Relaxed structures from a DFT study of SiHF adsorbed on Mo(110)

They can include metastable forms and reference structures, such as a clean host or a free molecule. Learned potentials proposed many of the starting structures, and made any amorphous part.

A slab (FHMo64Si), relaxed in rev-vdW-DF2 with the first 32 atoms held:
67
Lattice="10.9074 0 0 -3.6358 10.2836 0 0 0 22.5" pbc="T T F"
Mo 0 0 6
Mo 2.727 0 6
Mo 5.454 0 6
Mo 8.181 0 6
Mo -0.909 2.571 6
Mo 1.818 2.571 6
Mo 4.545 2.571 6
Mo 7.272 2.571 6
Mo -1.818 5.142 6
Mo 0.909 5.142 6
Mo 3.636 5.142 6
Mo 6.363 5.142 6
Mo -2.727 7.713 6
Mo 0 7.713 6
Mo 2.727 7.713 6
Mo 5.454 7.713 6
Mo 0.909 1.285 8.226
Mo 3.636 1.285 8.226
Mo 6.363 1.285 8.226
Mo 9.089 1.285 8.226
Mo 0 3.856 8.226
Mo 2.727 3.856 8.226
Mo 5.454 3.856 8.226
Mo 8.181 3.856 8.226
Mo -0.909 6.427 8.226
Mo 1.818 6.427 8.226
Mo 4.545 6.427 8.226
Mo 7.272 6.427 8.226
Mo -1.818 8.998 8.226
Mo 0.909 8.998 8.226
Mo 3.636 8.998 8.226
Mo 6.363 8.998 8.226
Mo 4.572 2.594 10.427
Mo 8.168 7.679 10.427
Mo 2.718 0.006 10.457
Mo 5.45 0.002 10.466
Mo 8.179 0.004 10.461
Mo -0.895 2.561 10.479
Mo 1.831 2.581 10.462
Mo 7.28 2.568 10.46
Mo -1.812 5.135 10.46
Mo 0.904 5.142 10.461
Mo 3.631 5.148 10.472
Mo 6.364 5.141 10.46
Mo -0.003 7.715 10.466
Mo 2.713 7.723 10.478
Mo 5.446 7.715 10.471
Mo 7.267 10.268 10.462
Mo 3.694 1.327 12.575
Mo 6.39 1.272 12.615
Mo 9.07 1.283 12.621
Mo -0.004 3.875 12.622
Mo 2.708 3.873 12.603
Mo 5.446 3.855 12.586
Mo 8.171 3.863 12.594
Mo -0.887 6.405 12.615
Mo 4.562 6.414 12.609
Mo 7.271 6.435 12.586
Mo 1.801 6.454 12.604
Mo -1.838 8.931 12.575
Mo 3.605 9.005 12.604
Mo 6.34 9.01 12.603
Mo 0.868 1.314 12.716
Mo 0.879 9.02 12.684
Si 2.415 0.221 14.408
H 0.935 1.266 14.528
F 2.55 0.124 16.012

A slab (FHMo64Si), relaxed in rev-vdW-DF2 with the first 32 atoms held:
67
Lattice="10.9074 0 0 -3.6358 10.2836 0 0 0 22.5" pbc="T T F"
Mo 0 0 6
Mo 2.727 0 6
Mo 5.454 0 6
Mo 8.181 0 6
Mo -0.909 2.571 6
Mo 1.818 2.571 6
Mo 4.545 2.571 6
Mo 7.272 2.571 6
Mo -1.818 5.142 6
Mo 0.909 5.142 6
Mo 3.636 5.142 6
Mo 6.363 5.142 6
Mo -2.727 7.713 6
Mo 0 7.713 6
Mo 2.727 7.713 6
Mo 5.454 7.713 6
Mo 0.909 1.285 8.226
Mo 3.636 1.285 8.226
Mo 6.363 1.285 8.226
Mo 9.089 1.285 8.226
Mo 0 3.856 8.226
Mo 2.727 3.856 8.226
Mo 5.454 3.856 8.226
Mo 8.181 3.856 8.226
Mo -0.909 6.427 8.226
Mo 1.818 6.427 8.226
Mo 4.545 6.427 8.226
Mo 7.272 6.427 8.226
Mo -1.818 8.998 8.226
Mo 0.909 8.998 8.226
Mo 3.636 8.998 8.226
Mo 6.363 8.998 8.226
Mo 8.187 0.007 10.434
Mo -0.891 2.596 10.432
Mo 2.712 7.691 10.442
Mo 0.003 0.003 10.473
Mo 2.73 0.001 10.457
Mo 1.824 2.568 10.465
Mo 4.557 2.564 10.467
Mo 7.273 2.574 10.473
Mo 0.912 5.146 10.468
Mo 3.642 5.134 10.468
Mo 6.362 5.146 10.457
Mo 9.085 5.147 10.465
Mo -0.009 7.716 10.469
Mo 5.448 7.716 10.468
Mo 8.17 7.723 10.469
Mo 1.824 10.279 10.468
Mo 0.927 1.273 12.604
Mo 3.66 1.281 12.607
Mo 9.113 1.322 12.611
Mo -0.002 3.853 12.595
Mo 2.722 3.856 12.599
Mo 5.462 3.856 12.613
Mo 8.163 3.872 12.605
Mo -0.907 6.423 12.599
Mo 1.808 6.412 12.591
Mo 4.564 6.392 12.6
Mo 7.26 6.447 12.608
Mo -1.822 9.004 12.614
Mo 0.869 9.006 12.601
Mo 3.605 8.952 12.631
Mo 6.37 1.311 12.652
Mo 6.381 9.009 12.661
H 3.507 8.935 14.461
Si 4.569 10.281 14.456
F 8.24 0.049 16.069
